Relaxed structures: Fm-3m Al(100) on P-4m2 InGaP2(001) [zincblende (100)]

4 cells of Al(100) on 2 of InGaP2(001), with [01-1] along [110]; the film is strained by +0.2% and +0.2% in the plane and −0.1% along its normal. The learned potential PET-MAD placed the film on the substrate, for up to three pairs of terminations. DFT then relaxed up to 6 Å on each side of the interface, with the rest of the substrate held and the rest of the film rigid, and the same atoms of each slab alone.

The interface (Al24Ga8In8P16), relaxed in r2SCAN+rVV10:
56
Lattice="3.9847 3.9847 0 -3.9847 3.9847 0 0 0 46.08" pbc="T T F"
Ga -1.991 5.976 6.534
P -1.991 3.791 6.62
P 1.992 4.178 6.62
In -0.001 3.982 8.261
In -0.001 7.968 8.259
P -0.002 1.989 9.819
P 0.003 5.975 9.819
Ga -1.992 1.992 11.116
Ga 1.992 1.992 11.116
P -1.992 3.985 12.423
P 1.992 3.985 12.423
In 0 0 13.971
In 0 3.985 13.971
P 0 1.992 15.519
P 0 5.977 15.519
Ga -1.992 1.992 16.826
Ga 1.992 1.992 16.826
P -1.992 3.985 18.132
P 1.992 3.985 18.132
In 0 0 19.68
In 0 3.985 19.68
P 0 1.992 21.228
P 0 5.977 21.228
Ga -1.992 1.992 22.535
Ga 1.992 1.992 22.535
P -1.992 3.974 23.833
P 1.993 3.996 23.833
In 0 0.001 25.387
In 0 3.986 25.387
P 0.169 1.994 26.935
P -0.175 5.978 26.934
Ga -1.995 1.995 27.788
Al 0.198 1.996 29.401
Al -0.206 5.981 29.401
Al -1.996 3.887 29.634
Al 1.988 4.089 29.635
Al -0.004 0.004 31.499
Al 1.988 1.996 31.546
Al -0.004 3.989 31.499
Al -1.997 1.997 31.582
Al -0.013 1.998 33.586
Al -1.997 4.001 33.63
Al 1.988 3.978 33.63
Al 0.005 5.982 33.586
Al -0.004 0.005 35.632
Al -1.997 1.997 35.632
Al 1.988 1.997 35.632
Al -0.004 3.99 35.632
Al -0.005 1.996 37.643
Al -1.997 3.989 37.643
Al 1.988 3.989 37.643
Al -0.005 5.981 37.643
Al -0.003 0.003 39.669
Al -1.996 1.995 39.669
Al 1.989 1.995 39.669
Al -0.003 3.988 39.669

The strained slab of Fm-3m Al(100) alone (Al24), relaxed in r2SCAN+rVV10:
24
Lattice="3.9847 3.9847 0 -3.9847 3.9847 0 0 0 24" pbc="T T F"
Al -0.005 2.001 6.852
Al -1.997 3.993 6.852
Al 1.987 3.993 6.852
Al -0.005 5.985 6.852
Al -0.005 0.009 8.88
Al -1.998 2.001 8.88
Al 1.987 2.001 8.88
Al -0.005 3.993 8.88
Al -0.006 2.001 10.945
Al -1.998 3.993 10.945
Al 1.987 3.993 10.945
Al -0.006 5.985 10.945
Al -0.006 0.008 13.009
Al -1.998 2.001 13.009
Al 1.986 2.001 13.009
Al -0.006 3.993 13.009
Al -0.006 2 15.019
Al -1.998 3.992 15.019
Al 1.986 3.992 15.019
Al -0.006 5.984 15.019
Al -0.005 0.006 17.046
Al -1.997 1.998 17.046
Al 1.987 1.998 17.046
Al -0.005 3.991 17.046

The interface (Al24Ga8In8P16), relaxed in r2SCAN+rVV10:
56
Lattice="3.9847 3.9847 0 -3.9847 3.9847 0 0 0 46.08" pbc="T T F"
In -0.005 0.008 6.553
P -0.003 2.363 6.889
P -0.003 5.621 6.89
Ga 1.988 1.993 8.281
Ga 1.987 5.978 8.28
P -2.006 3.985 9.613
P 2.007 3.985 9.614
In 0 0 11.16
In 0 3.985 11.16
P 0 1.992 12.708
P 0 5.977 12.708
Ga -1.992 1.992 14.015
Ga 1.992 1.992 14.015
P -1.992 3.985 15.321
P 1.992 3.985 15.321
In 0 0 16.869
In 0 3.985 16.869
P 0 1.992 18.418
P 0 5.977 18.418
Ga -1.992 1.992 19.724
Ga 1.992 1.992 19.724
P -1.992 3.985 21.03
P 1.992 3.985 21.03
In 0 0 22.579
In 0 3.985 22.579
P -0.001 2.018 24.127
P -0.001 5.951 24.127
Ga -1.993 1.993 25.445
Ga 1.992 1.993 25.445
P -2.37 3.985 26.756
P 2.369 3.985 26.756
In -0.001 3.985 27.549
Al -2.268 3.986 29.284
Al 2.267 3.985 29.284
Al -0.001 2.1 29.612
Al 0 5.871 29.612
Al 0 0.001 31.507
Al -1.993 1.993 31.452
Al 1.992 1.993 31.452
Al 0 3.986 31.533
Al -1.985 3.986 33.531
Al 1.984 3.986 33.531
Al 0 1.981 33.582
Al 0 5.991 33.582
Al -0.001 0.001 35.58
Al -1.993 1.994 35.58
Al 1.992 1.994 35.58
Al 0 3.986 35.58
Al -0.001 1.993 37.59
Al -1.993 3.985 37.59
Al 1.992 3.985 37.59
Al -0.001 5.977 37.59
Al -1.992 1.992 39.617
Al -3.984 3.984 39.617
Al 0.001 3.984 39.617
Al -1.992 5.976 39.617
